Relaxed structures from a DFT study of interstitial H near the interface of SiO2 on Si(001) (model 3)

They can include metastable forms and reference structures, such as a clean host or a free molecule. Learned potentials proposed many of the starting structures, and made any amorphous part.

A periodic cell (H7O69Si133, charge +1), relaxed in r2SCAN:
209
Lattice="10.8886 0 0 0 10.8886 0 0.5359 0.1607 30.0152" pbc="T T T"
O 2.825 8.195 0.141
O 8.331 2.709 0.232
Si 4.409 4.107 0.609
Si 1.669 7.103 0.581
Si 3.944 9.319 0.604
Si 1.296 1.286 0.692
Si 7.259 1.566 0.749
Si 7.467 7.376 0.74
Si 9.152 9.096 0.717
Si 9.448 3.777 0.811
Si 2.83 5.412 1.824
Si 2.843 0.04 1.95
Si 8.335 5.52 1.946
Si 0.104 8.21 1.946
Si 5.595 8.211 1.914
Si 5.686 2.774 2.036
Si 8.31 10.841 2.068
Si 0.059 2.619 2.155
Si 4.242 6.763 3.229
Si 4.239 1.389 3.311
Si 1.504 4.087 3.298
Si 1.467 9.572 3.324
Si 6.994 4.167 3.378
Si 9.727 6.793 3.353
Si 6.851 9.569 3.386
Si 9.644 1.258 3.487
Si 2.884 8.162 4.596
Si 5.544 0.044 4.748
Si 2.868 2.741 4.676
Si 8.299 2.722 4.723
Si 0.177 5.434 4.708
Si 5.568 5.473 4.703
Si 8.291 8.17 4.664
Si 0.155 10.849 4.799
Si 1.568 6.807 6.013
Si 4.188 9.521 6.048
Si 1.515 1.375 6.075
Si 6.927 1.392 6.097
Si 9.705 4.046 6.05
Si 4.224 4.097 6.059
Si 6.94 6.837 6.059
Si 9.631 9.497 6.091
Si 5.571 2.751 7.443
Si 8.279 5.385 7.36
Si 2.879 5.459 7.433
Si 0.205 8.174 7.365
Si 5.562 8.183 7.431
Si 2.849 10.89 7.428
Si 8.302 10.908 7.448
Si 0.152 2.713 7.453
Si 9.891 6.572 8.559
Si 4.183 1.402 8.776
Si 9.656 1.375 8.826
Si 1.524 4.077 8.793
Si 6.946 4.093 8.816
Si 4.219 6.829 8.818
Si 1.488 9.535 8.803
Si 6.843 9.629 8.792
H 8.913 7.571 9.302
Si 5.504 0.096 10.172
Si 2.871 2.741 10.176
Si 8.289 2.736 10.195
Si 11.066 5.393 10.191
Si 5.586 5.461 10.166
Si 2.848 8.197 10.176
Si 11.023 10.898 10.169
Si 8.059 8.392 10.357
Si 1.513 1.371 11.529
Si 4.242 4.102 11.548
Si 1.508 6.798 11.527
Si 4.178 9.607 11.536
Si 6.869 1.421 11.558
Si 9.66 4.092 11.56
Si 6.905 6.791 11.597
Si 9.658 9.561 11.556
Si 8.197 10.882 12.85
Si 11.053 2.724 12.878
Si 2.903 5.466 12.905
Si 10.958 8.089 12.855
Si 5.549 8.248 12.856
Si 5.56 2.793 13.004
Si 8.326 5.462 12.952
Si 2.841 10.941 12.965
Si 9.59 1.345 14.102
Si 1.423 9.45 14.146
Si 1.56 4.071 14.245
Si 4.259 6.904 14.237
Si 6.883 9.539 14.284
Si 4.2 1.425 14.396
Si 6.961 4.175 14.372
Si 9.66 6.806 14.361
Si 10.877 10.769 15.405
Si 2.801 8.195 15.548
Si 8.372 2.701 15.571
Si 11.101 5.401 15.615
Si 5.759 5.781 15.673
Si 8.261 8.211 15.668
Si 5.574 10.919 15.699
Si 3.047 2.989 15.775
O 1.069 0.91 16.086
Si 10.115 3.659 16.818
Si 4.215 4.644 16.89
Si 1.784 6.578 16.918
Si 3.993 9.651 16.913
Si 9.405 9.776 16.936
Si 7.258 1.165 16.955
Si 0.826 2.011 17.254
O 2.34 2.615 17.262
Si 6.909 7.148 17.274
O 3.009 5.624 17.442
O 8.342 10.922 17.454
H 3.081 10.588 17.626
O 6.738 2.004 18.25
O 5.011 4.019 18.159
H 9.726 4.042 18.186
O 1.069 7.225 18.224
O 9.991 9.01 18.258
Si 5.374 8.554 18.402
O 11.194 1.191 18.545
Si 6.305 3.418 18.91
O 7.553 4.464 18.904
O 9.553 6.448 18.951
Si 10.612 7.687 18.981
Si 7.981 6.028 19.144
O 5.988 9.835 19.245
O 4.769 7.523 19.534
Si 10.921 1.224 20.14
O 5.842 3.144 20.413
O 9.331 1.164 20.497
O 11.034 8.12 20.476
O 0.672 2.599 20.658
O 7.711 6.324 20.727
Si 5.655 10.408 20.736
O 4.674 0.799 20.765
O 0.706 10.765 20.754
O 3.255 2.958 21.025
Si 4.558 7.67 21.144
Si 4.718 2.345 21.254
O 1.588 4.964 21.393
Si 10.942 9.435 21.419
O 7.045 10.885 21.38
O 3.032 7.264 21.48
O 4.918 9.204 21.542
Si 8.601 0.252 21.637
Si 1.776 3.345 21.566
O 9.363 9.713 21.675
O 5.513 6.681 21.982
Si 7.007 6.107 22.18
Si 2.33 6.068 22.315
O 6.987 4.549 22.639
O 5.215 2.514 22.787
O 0.808 9.165 22.811
O 8.753 0.988 23.058
O 1.499 2.826 23.067
O 3.479 5.241 23.102
O 1.35 6.683 23.435
O 7.713 6.963 23.359
Si 6.21 3.498 23.612
H 1.957 3.229 23.812
Si 0.674 8.048 23.969
O 10.025 7.732 24.251
Si 8.095 1.21 24.509
O 7.214 2.567 24.469
Si 3.921 5.12 24.642
O 5.344 4.369 24.668
Si 8.587 7.209 24.698
O 7.192 10.796 24.908
O 2.749 4.201 25.299
O 4.036 6.574 25.324
O 1.357 8.583 25.314
O 9.319 1.42 25.544
O 8.724 5.802 25.509
O 7.963 8.356 25.667
O 5.445 8.822 25.707
H 2.83 10.583 25.824
Si 6.891 9.548 25.907
O 0.762 2.684 26.151
Si 4.549 7.659 26.413
Si 2.157 9.431 26.432
Si 10.163 2.232 26.646
Si 2.041 3.561 26.6
O 9.366 3.607 26.992
Si 8.975 5.184 26.983
O 3.266 8.407 27.065
O 3.124 2.61 27.326
O 5.298 4.148 27.411
O 6.939 10.172 27.411
O 5.409 6.83 27.522
O 1.642 4.779 27.578
O 1.123 9.973 27.559
O 5.386 1.441 27.719
O 10.188 6.029 27.684
O 7.612 5.358 27.831
O 10.37 1.2 27.89
Si 4.577 2.811 27.995
Si 6.028 5.442 28.085
Si 6.162 0.226 28.468
Si 0.587 5.529 28.537
Si 11.037 10.769 28.568
O 9.925 9.736 29.161
O 1.384 6.73 29.273
H 7.713 7.296 29.325
O 5.104 10.193 29.286
O 7.22 0.922 29.469
O 4.427 3.096 29.589
O 10.928 4.453 29.606
H 2.346 2.378 29.701
O 5.768 5.356 29.695
O 0.952 0.323 29.901

A periodic cell (H7O69Si133, net moment 1 μB), relaxed in r2SCAN:
209
Lattice="10.8886 0 0 0 10.8886 0 0.5359 0.1607 30.0152" pbc="T T T"
O 2.83 8.177 0.139
O 8.329 2.698 0.228
Si 4.415 4.096 0.618
Si 1.674 7.087 0.593
Si 3.948 9.3 0.614
Si 1.301 1.264 0.697
Si 7.47 7.364 0.749
Si 9.16 9.084 0.722
Si 7.262 1.553 0.758
Si 9.446 3.762 0.818
Si 2.834 5.394 1.833
Si 5.597 8.195 1.926
Si 2.848 0.02 1.956
Si 5.691 2.761 2.044
Si 8.338 5.507 1.956
Si 0.107 8.192 1.955
Si 8.326 10.833 2.07
Si 0.056 2.592 2.152
Si 4.239 6.747 3.245
Si 4.247 1.371 3.315
Si 1.507 4.052 3.292
Si 1.472 9.553 3.332
Si 6.998 4.152 3.391
Si 9.734 6.773 3.365
Si 6.876 9.549 3.382
Si 9.643 1.253 3.508
Si 2.87 8.137 4.614
Si 5.574 0.028 4.73
Si 2.871 2.72 4.681
Si 0.179 5.39 4.7
Si 5.571 5.458 4.715
Si 8.3 8.153 4.68
Si 8.306 2.726 4.753
Si 0.159 10.832 4.804
Si 1.537 6.767 6.016
Si 4.219 9.504 6.016
Si 1.508 1.365 6.082
Si 6.927 1.382 6.105
Si 4.22 4.079 6.067
Si 9.692 4.065 6.094
Si 6.946 6.815 6.074
Si 9.643 9.489 6.104
Si 2.874 5.444 7.436
Si 8.307 5.435 7.424
Si 11.017 8.065 7.364
Si 5.571 8.175 7.425
Si 2.909 10.89 7.373
Si 0.15 2.709 7.464
Si 5.57 2.739 7.451
Si 8.293 10.886 7.45
Si 1.73 9.264 8.545
Si 4.203 1.371 8.787
Si 9.592 1.419 8.821
Si 1.507 4.082 8.803
Si 6.934 4.103 8.811
Si 4.246 6.793 8.812
Si 9.67 6.78 8.798
Si 6.908 9.547 8.804
H 0.758 10.173 9.468
Si 8.282 8.156 10.113
Si 2.866 2.73 10.164
Si 8.258 2.76 10.2
Si 5.6 5.448 10.174
Si 11.021 5.419 10.158
Si 2.895 8.129 10.183
Si 5.545 10.931 10.156
Si 10.76 0.235 10.426
Si 4.232 4.094 11.541
Si 1.485 6.776 11.516
Si 6.954 6.823 11.535
Si 4.18 9.598 11.524
Si 1.517 1.419 11.579
Si 6.86 1.407 11.553
Si 9.663 4.097 11.556
Si 9.543 9.492 11.561
Si 10.949 8.095 12.835
Si 5.566 8.232 12.819
Si 11.039 2.747 12.908
Si 2.891 5.46 12.896
Si 8.309 5.466 12.927
Si 8.159 10.856 12.857
Si 5.545 2.781 12.992
Si 2.836 10.927 12.957
Si 9.573 1.324 14.087
Si 1.412 9.443 14.137
Si 4.266 6.901 14.207
Si 1.544 4.093 14.262
Si 9.646 6.807 14.342
Si 6.838 9.536 14.294
Si 4.182 1.423 14.391
Si 6.955 4.168 14.351
Si 10.865 10.761 15.396
Si 2.799 8.183 15.527
Si 8.357 2.687 15.553
Si 11.078 5.417 15.622
Si 5.75 5.769 15.656
Si 8.245 8.212 15.652
Si 5.539 10.916 15.711
Si 3.031 2.991 15.771
O 1.056 0.898 16.09
Si 10.096 3.655 16.802
Si 7.241 1.16 16.945
Si 4.204 4.645 16.879
Si 1.776 6.581 16.909
Si 3.967 9.634 16.918
Si 9.387 9.772 16.923
Si 0.81 2.012 17.241
O 2.325 2.612 17.262
Si 6.901 7.139 17.258
O 3 5.624 17.44
O 8.326 10.919 17.453
H 3.046 10.539 17.663
O 6.728 2.001 18.248
O 4.998 4.022 18.157
H 9.703 4.02 18.176
O 1.07 7.236 18.222
O 9.973 9.008 18.254
Si 5.366 8.537 18.39
O 11.182 1.2 18.544
Si 6.293 3.416 18.899
O 7.542 4.461 18.911
O 9.549 6.443 18.947
Si 10.603 7.686 18.965
Si 7.972 6.027 19.131
O 5.983 9.817 19.244
O 4.773 7.507 19.536
Si 10.907 1.22 20.133
O 5.827 3.139 20.406
O 9.318 1.157 20.495
O 11.022 8.114 20.468
O 0.656 2.589 20.673
O 7.709 6.322 20.722
Si 5.649 10.394 20.728
O 0.693 10.761 20.747
O 4.669 0.787 20.762
O 3.244 2.938 21.035
Si 4.56 7.658 21.141
Si 4.713 2.333 21.247
O 1.586 4.951 21.39
Si 10.932 9.428 21.407
O 7.035 10.874 21.38
O 3.033 7.252 21.48
O 4.913 9.194 21.543
Si 8.592 0.243 21.633
Si 1.767 3.332 21.57
O 9.355 9.705 21.675
O 5.512 6.673 21.989
Si 7.009 6.1 22.173
Si 2.328 6.057 22.31
O 6.988 4.54 22.634
O 5.216 2.503 22.781
O 0.804 9.157 22.798
O 8.746 0.978 23.056
O 1.49 2.826 23.076
O 3.472 5.229 23.103
O 1.341 6.672 23.424
O 7.718 6.95 23.357
Si 6.209 3.488 23.605
H 1.954 3.231 23.817
Si 0.674 8.042 23.957
O 10.026 7.731 24.252
Si 8.094 1.201 24.509
O 7.212 2.558 24.465
Si 3.919 5.11 24.641
O 5.342 4.358 24.661
Si 8.59 7.2 24.697
O 7.192 10.788 24.912
O 2.749 4.194 25.303
O 4.04 6.566 25.318
O 1.372 8.575 25.294
O 9.323 1.415 25.537
O 8.734 5.794 25.507
O 7.963 8.346 25.664
O 5.447 8.812 25.711
H 2.842 10.569 25.823
Si 6.892 9.538 25.912
O 0.767 2.671 26.155
Si 4.551 7.646 26.414
Si 2.161 9.419 26.424
Si 10.167 2.219 26.647
Si 2.045 3.549 26.606
O 9.369 3.596 26.986
Si 8.983 5.175 26.983
O 3.265 8.391 27.061
O 3.134 2.598 27.323
O 5.308 4.131 27.408
O 6.943 10.16 27.414
O 5.411 6.812 27.517
O 1.113 9.959 27.535
O 1.646 4.765 27.583
O 5.389 1.424 27.722
O 10.198 6.017 27.68
O 7.617 5.349 27.822
O 10.367 1.182 27.884
Si 4.585 2.797 28.001
Si 6.033 5.426 28.087
Si 6.164 0.21 28.479
Si 0.591 5.515 28.546
Si 11.04 10.75 28.563
O 9.934 9.717 29.158
O 1.389 6.715 29.278
H 7.718 7.285 29.332
O 5.107 10.172 29.287
O 7.223 0.909 29.473
O 4.433 3.088 29.589
O 10.921 4.437 29.603
H 2.356 2.364 29.715
O 5.774 5.341 29.693
O 0.976 0.304 29.877

A periodic cell (H7O69Si133, net moment 1 μB), relaxed in r2SCAN:
209
Lattice="10.8886 0 0 0 10.8886 0 0.5359 0.1607 30.0152" pbc="T T T"
O 2.804 8.182 0.138
O 8.315 2.692 0.231
Si 4.387 4.095 0.619
Si 1.649 7.09 0.591
Si 3.925 9.303 0.612
Si 1.278 1.272 0.701
Si 7.437 7.361 0.746
Si 9.124 9.079 0.717
Si 7.241 1.551 0.756
Si 9.428 3.763 0.816
Si 2.809 5.398 1.833
Si 8.313 5.506 1.95
Si 0.073 8.195 1.946
Si 5.568 8.196 1.928
Si 2.824 0.024 1.955
Si 5.665 2.758 2.039
Si 8.289 10.824 2.072
Si 0.04 2.608 2.161
Si 4.211 6.749 3.245
Si 4.22 1.375 3.317
Si 1.482 4.077 3.311
Si 1.437 9.557 3.319
Si 6.974 4.151 3.38
Si 9.704 6.777 3.361
Si 6.831 9.553 3.395
Si 9.623 1.243 3.489
Si 2.825 8.139 4.6
Si 2.85 2.729 4.682
Si 8.281 2.707 4.722
Si 0.15 5.418 4.722
Si 5.552 5.46 4.705
Si 8.268 8.153 4.674
Si 5.519 0.026 4.751
Si 0.138 10.837 4.8
Si 1.508 6.807 6.049
Si 4.135 9.504 6.025
Si 1.496 1.366 6.08
Si 6.909 1.379 6.094
Si 9.67 4.033 6.06
Si 4.205 4.088 6.066
Si 6.921 6.812 6.069
Si 9.621 9.484 6.092
Si 5.561 2.737 7.443
Si 8.288 5.4 7.383
Si 2.853 5.455 7.434
Si 11.015 8.144 7.422
Si 5.52 8.174 7.392
Si 2.829 10.877 7.426
Si 8.288 10.894 7.436
Si 0.134 2.706 7.452
Si 9.681 6.717 8.721
Si 6.845 9.565 8.736
Si 4.193 1.368 8.775
Si 9.646 1.357 8.826
Si 1.501 4.077 8.798
Si 6.94 4.085 8.802
Si 4.212 6.815 8.812
Si 1.47 9.517 8.797
Si 7.965 7.836 9.781
Si 2.878 2.735 10.156
Si 8.291 2.734 10.183
Si 5.574 5.433 10.165
Si 11.03 5.424 10.153
Si 2.843 8.186 10.165
Si 0.182 10.93 10.169
Si 5.545 10.938 10.15
H 8.97 8.823 10.713
Si 1.546 1.384 11.526
Si 6.881 1.405 11.537
Si 4.238 4.081 11.538
Si 9.68 4.09 11.543
Si 1.506 6.777 11.509
Si 4.194 9.59 11.518
Si 6.915 6.766 11.55
Si 9.817 9.688 11.7
Si 5.587 8.234 12.816
Si 11.067 2.725 12.869
Si 2.912 5.46 12.891
Si 8.336 5.459 12.923
Si 11.016 8.082 12.884
Si 8.207 10.899 12.864
Si 5.573 2.78 12.987
Si 2.869 10.933 12.952
Si 9.608 1.354 14.109
Si 1.572 4.069 14.238
Si 4.29 6.902 14.208
Si 1.47 9.448 14.164
Si 9.669 6.799 14.345
Si 6.897 9.526 14.269
Si 4.219 1.418 14.388
Si 6.98 4.17 14.352
Si 10.899 10.765 15.398
Si 8.393 2.714 15.575
Si 11.118 5.404 15.607
Si 2.849 8.189 15.551
Si 5.772 5.77 15.654
Si 8.277 8.205 15.658
Si 5.599 10.915 15.688
Si 3.059 2.982 15.766
O 1.082 0.904 16.1
Si 10.134 3.67 16.822
Si 7.282 1.163 16.944
Si 4.23 4.638 16.873
Si 1.808 6.576 16.908
Si 4.029 9.649 16.915
Si 9.422 9.769 16.922
Si 0.839 2.017 17.253
O 2.356 2.614 17.263
Si 6.923 7.135 17.262
O 3.026 5.613 17.441
O 8.364 10.92 17.45
H 3.111 10.578 17.634
O 5.028 4.012 18.147
O 6.753 1.99 18.25
H 9.763 4.05 18.197
O 1.085 7.216 18.22
O 10.006 9.005 18.252
Si 5.401 8.545 18.398
O 11.207 1.202 18.552
Si 6.318 3.408 18.897
O 7.569 4.452 18.908
O 9.564 6.445 18.958
Si 10.626 7.681 18.968
Si 7.99 6.021 19.133
O 6.024 9.814 19.26
O 4.782 7.519 19.534
Si 10.921 1.223 20.14
O 5.846 3.137 20.402
O 9.33 1.16 20.499
O 11.048 8.115 20.468
O 0.664 2.595 20.678
O 7.713 6.315 20.721
Si 5.664 10.4 20.735
O 4.679 0.79 20.751
O 0.704 10.764 20.757
O 3.255 2.948 21.013
Si 4.566 7.667 21.14
Si 4.721 2.337 21.236
O 1.593 4.957 21.395
Si 10.94 9.427 21.409
O 7.041 10.89 21.399
O 3.039 7.259 21.479
O 4.919 9.202 21.545
Si 8.603 0.243 21.636
Si 1.783 3.338 21.568
O 9.358 9.7 21.658
O 5.517 6.679 21.985
Si 7.011 6.101 22.173
Si 2.336 6.064 22.313
O 6.983 4.543 22.637
O 5.211 2.506 22.773
O 0.794 9.159 22.809
O 8.768 0.965 23.064
O 1.521 2.821 23.072
O 3.481 5.235 23.104
O 1.353 6.681 23.43
O 7.721 6.952 23.354
Si 6.205 3.487 23.603
H 1.973 3.232 23.816
Si 0.672 8.043 23.968
O 10.027 7.716 24.263
Si 8.092 1.194 24.506
O 7.212 2.551 24.452
Si 3.918 5.107 24.645
O 5.338 4.349 24.665
Si 8.584 7.198 24.7
O 7.183 10.784 24.903
O 2.74 4.194 25.298
O 4.035 6.561 25.325
O 1.36 8.584 25.306
O 9.309 1.407 25.547
O 8.711 5.791 25.511
O 7.957 8.349 25.662
O 5.438 8.808 25.706
H 2.828 10.577 25.844
Si 6.882 9.538 25.908
O 0.751 2.675 26.146
Si 4.543 7.645 26.417
Si 2.15 9.422 26.441
Si 10.155 2.219 26.65
Si 2.029 3.552 26.601
O 9.355 3.594 26.987
Si 8.964 5.171 26.986
O 3.259 8.391 27.065
O 3.114 2.598 27.318
O 5.287 4.132 27.41
O 6.925 10.164 27.408
O 5.403 6.814 27.521
O 1.627 4.767 27.576
O 1.107 9.956 27.56
O 5.367 1.425 27.723
O 10.179 6.017 27.679
O 7.6 5.34 27.829
O 10.364 1.185 27.887
Si 4.563 2.798 28.001
Si 6.016 5.424 28.092
Si 6.146 0.211 28.476
Si 0.573 5.514 28.543
Si 11.021 10.751 28.576
O 9.904 9.721 29.156
O 1.371 6.714 29.274
H 7.677 7.284 29.33
O 5.091 10.17 29.285
O 7.206 0.911 29.467
O 4.403 3.09 29.588
O 10.903 4.433 29.598
H 2.325 2.354 29.699
O 5.751 5.338 29.696
O 0.935 0.307 29.904

A periodic cell (H7O69Si133, charge +1), relaxed in HSE06:
209
Lattice="10.8886 0 0 0 10.8886 0 0.5359 0.1607 30.0152" pbc="T T T"
O 2.817 8.192 0.175
O 8.316 2.716 0.268
Si 4.4 4.12 0.624
Si 1.662 7.1 0.608
Si 3.934 9.316 0.632
Si 1.285 1.282 0.712
Si 9.143 9.108 0.743
Si 7.246 1.569 0.772
Si 9.433 3.781 0.842
Si 7.457 7.386 0.78
Si 2.825 5.418 1.853
Si 5.579 8.213 1.947
Si 2.824 0.033 1.97
Si 5.67 2.779 2.049
Si 8.324 5.527 1.975
Si 0.087 8.209 1.962
Si 8.299 10.851 2.094
Si 0.049 2.619 2.176
Si 4.221 1.395 3.319
Si 1.491 4.091 3.319
Si 4.222 6.768 3.262
Si 1.443 9.571 3.335
Si 6.976 4.175 3.391
Si 9.719 6.795 3.376
Si 6.841 9.573 3.403
Si 9.629 1.271 3.515
Si 2.831 8.152 4.611
Si 5.528 0.051 4.748
Si 2.856 2.744 4.689
Si 8.294 2.756 4.74
Si 0.166 5.437 4.733
Si 5.556 5.475 4.72
Si 8.278 8.173 4.676
Si 0.143 10.851 4.811
Si 4.133 9.538 6.016
Si 1.496 1.385 6.083
Si 6.906 1.42 6.082
Si 4.208 4.102 6.071
Si 9.678 4.085 6.091
Si 1.522 6.817 6.062
Si 6.935 6.833 6.07
Si 9.633 9.486 6.096
Si 8.326 0.063 7.4
Si 5.561 2.758 7.448
Si 8.286 5.441 7.424
Si 2.865 5.461 7.444
Si 0.141 8.154 7.431
Si 5.489 8.174 7.365
Si 2.828 10.894 7.43
Si 0.138 2.727 7.457
Si 6.694 9.774 8.583
Si 4.178 1.397 8.768
Si 9.661 1.377 8.836
Si 1.521 4.071 8.801
Si 6.947 4.09 8.809
Si 9.733 6.723 8.768
Si 4.215 6.823 8.827
Si 1.48 9.525 8.795
H 7.454 8.654 9.417
Si 5.495 0.095 10.183
Si 2.871 2.731 10.171
Si 8.292 2.737 10.192
Si 5.599 5.447 10.164
Si 11.06 5.391 10.171
Si 2.835 8.182 10.173
Si 11.034 10.885 10.163
Si 8.516 7.925 10.346
Si 1.528 1.348 11.52
Si 4.249 4.087 11.536
Si 1.509 6.767 11.523
Si 9.671 9.539 11.538
Si 4.186 9.569 11.523
Si 6.887 1.409 11.55
Si 9.685 4.074 11.552
Si 6.944 6.74 11.604
Si 5.584 8.221 12.825
Si 8.2 10.841 12.821
Si 11.066 2.695 12.862
Si 2.915 5.446 12.894
Si 10.978 8.076 12.853
Si 5.564 2.772 12.99
Si 8.338 5.406 12.963
Si 2.858 10.915 12.951
Si 9.602 1.305 14.067
Si 1.447 9.431 14.144
Si 1.566 4.048 14.223
Si 4.287 6.881 14.209
Si 9.663 6.785 14.342
Si 6.888 9.515 14.267
Si 4.206 1.403 14.38
Si 6.965 4.135 14.372
Si 10.881 10.742 15.388
Si 8.387 2.658 15.536
Si 2.828 8.164 15.528
Si 11.111 5.383 15.583
Si 8.254 8.178 15.65
Si 5.769 5.757 15.66
Si 5.584 10.898 15.677
Si 3.043 2.965 15.753
O 1.05 0.88 16.097
Si 10.116 3.644 16.774
Si 7.271 1.14 16.929
Si 4.218 4.618 16.864
Si 1.793 6.551 16.893
Si 4.011 9.626 16.891
Si 9.401 9.743 16.902
Si 0.82 2.003 17.242
O 2.337 2.594 17.235
Si 6.91 7.122 17.271
O 3.013 5.595 17.414
O 8.345 10.89 17.423
H 3.091 10.563 17.591
O 5.025 3.995 18.124
H 9.699 4.043 18.128
O 6.756 1.995 18.213
O 1.066 7.193 18.191
O 9.996 8.975 18.213
Si 5.377 8.537 18.398
O 11.186 1.225 18.553
Si 6.311 3.398 18.885
O 7.554 4.447 18.9
O 9.556 6.432 18.95
Si 10.617 7.667 18.953
Si 7.987 6.006 19.144
O 5.982 9.82 19.238
O 4.769 7.516 19.532
Si 10.918 1.234 20.147
O 5.834 3.115 20.38
O 11.047 8.126 20.436
O 9.332 1.172 20.513
O 0.67 2.598 20.684
O 7.721 6.299 20.726
Si 5.654 10.396 20.726
O 0.702 10.767 20.736
O 4.67 0.783 20.757
O 3.254 2.947 21.021
Si 4.566 7.663 21.141
Si 4.715 2.329 21.236
O 1.596 4.954 21.419
Si 10.939 9.432 21.387
O 7.045 10.876 21.36
O 3.045 7.249 21.482
O 4.919 9.197 21.536
Si 8.599 0.238 21.629
Si 1.784 3.336 21.581
O 9.359 9.701 21.632
O 5.532 6.689 21.978
Si 7.018 6.101 22.181
Si 2.336 6.068 22.328
O 6.971 4.546 22.643
O 5.217 2.503 22.763
O 0.789 9.161 22.784
O 8.746 0.937 23.066
O 1.525 2.809 23.079
O 3.48 5.25 23.124
O 1.352 6.699 23.433
O 7.735 6.944 23.36
Si 6.199 3.483 23.602
H 1.96 3.228 23.827
Si 0.671 8.063 23.959
O 10.03 7.74 24.267
O 7.211 2.552 24.441
Si 8.092 1.199 24.509
O 5.325 4.327 24.67
Si 3.921 5.109 24.659
Si 8.593 7.213 24.705
O 7.185 10.801 24.939
O 2.736 4.214 25.32
O 4.064 6.558 25.34
O 1.362 8.625 25.286
O 9.318 1.437 25.532
O 8.734 5.817 25.53
O 7.955 8.362 25.661
O 5.442 8.819 25.737
Si 6.885 9.549 25.928
H 2.835 10.6 25.868
O 0.76 2.685 26.169
Si 4.545 7.651 26.43
Si 2.149 9.435 26.437
Si 10.157 2.233 26.647
Si 2.034 3.564 26.618
O 9.362 3.609 26.996
Si 8.975 5.186 26.998
O 3.248 8.391 27.056
O 3.127 2.62 27.338
O 5.311 4.141 27.433
O 6.924 10.172 27.433
O 5.396 6.825 27.546
O 1.629 4.766 27.608
O 1.103 9.955 27.564
O 10.187 6.021 27.71
O 5.372 1.44 27.762
O 7.611 5.367 27.838
O 10.355 1.185 27.876
Si 4.573 2.817 28.018
Si 6.028 5.441 28.103
Si 6.155 0.224 28.497
Si 0.58 5.521 28.566
Si 11.027 10.766 28.57
O 9.921 9.743 29.189
O 1.384 6.713 29.305
O 5.107 10.19 29.322
H 7.706 7.295 29.367
O 7.212 0.921 29.496
O 4.404 3.122 29.604
O 10.912 4.458 29.641
H 2.367 2.381 29.747
O 5.769 5.356 29.711
O 0.949 0.342 29.889
